Relaxed point defects in AcCdIn2 (Pnma)

Each is one defect in a periodic cell, named by the atoms that it adds and removes. Nearby atoms may have rearranged, and its site needn't be the most stable one. Unless it was free, the lattice is the bulk crystal's, which may come from another functional.

One Ac vacancy (Ac11Cd12In24), relaxed in r2SCAN:
47
Lattice="-8.0442 -4.7392 0 0 14.2177 0 0 23.6962 -12.3751" pbc="T T T"
Cd -2.716 24.869 -11.605
Cd -2.568 29.594 -11.586
Cd -2.481 34.399 -11.601
In -1.117 27.115 -10.668
In -4.188 17.879 -10.58
In -4.17 22.379 -10.566
In -1.154 22.645 -10.637
Ac -6.751 24.85 -10.616
Ac -6.755 29.659 -10.606
In -1.237 31.979 -10.612
In -4.118 27.288 -10.544
In -0.103 17.791 -8
In -0.107 22.489 -7.983
In -0.123 27.257 -7.995
In -5.223 13.023 -7.918
Ac -2.722 15.415 -7.925
In -5.235 17.757 -7.929
Ac -2.749 20.142 -7.918
In -5.249 22.554 -7.92
Ac -2.722 24.872 -7.937
Cd -6.637 10.68 -6.958
Cd -6.61 20.149 -7.001
Cd -6.591 15.389 -6.946
Cd -1.414 13.02 -5.413
Cd -1.387 17.771 -5.416
Cd -1.419 22.511 -5.405
In -2.783 15.399 -4.462
In -7.908 5.911 -4.361
Ac -5.287 8.275 -4.443
In -2.799 10.656 -4.421
Ac -5.283 13.035 -4.428
In -7.899 15.419 -4.366
Ac -5.292 17.785 -4.447
In -2.784 20.128 -4.438
In -7.901 10.652 -4.328
In -3.895 15.436 -1.851
Ac -1.276 3.564 -1.776
In -3.881 5.905 -1.805
In -3.898 10.658 -1.775
Ac -1.299 13.029 -1.756
In -6.812 1.183 -1.73
In -6.817 5.942 -1.72
Ac -1.275 8.294 -1.722
In -6.841 10.653 -1.589
Cd -5.426 -1.177 -0.756
Cd -5.418 8.285 -0.758
Cd -5.455 3.557 -0.74

One Cd vacancy (Ac12Cd11In24), relaxed in r2SCAN:
47
Lattice="-8.0442 -4.7392 0 0 14.2177 0 0 23.6962 -12.3751" pbc="T T T"
Cd -2.585 24.858 -11.612
Cd -2.681 29.636 -11.589
Cd -2.66 34.331 -11.567
In -1.245 27.252 -10.652
In -1.28 31.975 -10.653
Ac -6.762 20.174 -10.633
In -4.124 22.521 -10.551
In -1.18 22.485 -10.593
Ac -6.784 24.869 -10.627
In -4.159 27.206 -10.563
Ac -6.747 29.574 -10.633
In -4.231 17.775 -10.217
In -0.125 17.713 -8.063
Ac -2.747 15.377 -7.979
In -7.956 17.718 -7.967
Ac -2.674 20.183 -7.957
In -0.135 27.272 -8.023
In -5.228 13.016 -7.924
In -5.233 22.53 -7.925
Ac -2.669 24.843 -7.931
Cd -6.617 15.381 -6.98
In -6.573 20.089 -7.002
Cd -6.642 10.657 -6.934
Cd -1.342 17.772 -5.462
Cd -1.364 13.038 -5.407
Cd -1.406 22.491 -5.443
In -2.78 10.649 -4.465
Ac -5.261 13.035 -4.455
In -2.77 15.43 -4.504
In -2.781 20.1 -4.48
Ac -5.272 8.28 -4.434
In -7.889 15.384 -4.363
Ac -5.322 17.763 -4.436
In -7.912 5.92 -4.346
In -7.876 10.67 -4.334
In -3.851 15.413 -1.859
In -3.851 5.902 -1.84
Ac -1.248 8.288 -1.754
In -3.839 10.664 -1.824
In -6.789 1.18 -1.733
Ac -1.23 3.537 -1.746
In -6.769 5.951 -1.732
In -6.753 10.628 -1.713
Ac -1.241 13.041 -1.733
Cd -5.38 -1.183 -0.783
Cd -5.416 3.546 -0.783
Cd -5.297 8.285 -0.656

One In vacancy (Ac12Cd12In23), relaxed in r2SCAN:
47
Lattice="-8.0442 -4.7392 0 0 14.2177 0 0 23.6962 -12.3751" pbc="T T T"
Cd -2.672 24.875 -11.628
Cd -2.585 29.626 -11.643
Cd -2.669 34.348 -11.647
In -1.241 22.487 -10.697
In -1.244 27.219 -10.661
In -1.217 32.032 -10.683
Ac -6.779 20.128 -10.622
Ac -6.79 24.889 -10.649
Ac -6.729 29.636 -10.63
In -4.149 17.767 -10.531
In -4.176 22.5 -10.542
In -4.161 27.264 -10.54
In -0.162 17.779 -8.025
In -0.163 22.492 -8.048
In -0.152 27.256 -8.039
In -5.275 13.04 -7.919
Ac -2.772 15.411 -7.95
In -5.287 17.813 -7.908
Ac -2.763 20.152 -7.918
In -5.286 22.467 -7.91
Ac -2.763 24.87 -7.936
Cd -6.643 10.661 -6.972
Cd -6.656 15.411 -6.972
Cd -6.785 20.132 -6.841
Cd -1.296 12.993 -5.405
Cd -1.448 17.786 -5.417
Cd -1.341 22.533 -5.406
In -2.746 10.66 -4.47
In -2.764 15.364 -4.488
Ac -5.325 8.314 -4.437
In -7.897 10.705 -4.369
Ac -5.285 13.043 -4.439
In -7.928 15.392 -4.374
Ac -5.283 17.741 -4.44
In -2.824 20.167 -4.387
In -7.833 5.895 -4.03
In -3.894 10.745 -1.874
In -3.871 15.341 -1.872
In -6.803 1.234 -1.752
Ac -1.314 3.597 -1.762
In -4.123 5.924 -1.772
Ac -1.378 8.239 -1.787
Ac -1.252 13.038 -1.794
In -6.831 10.658 -1.722
Cd -5.476 -1.169 -0.757
Cd -5.396 3.564 -0.789
Cd -5.381 8.311 -0.784
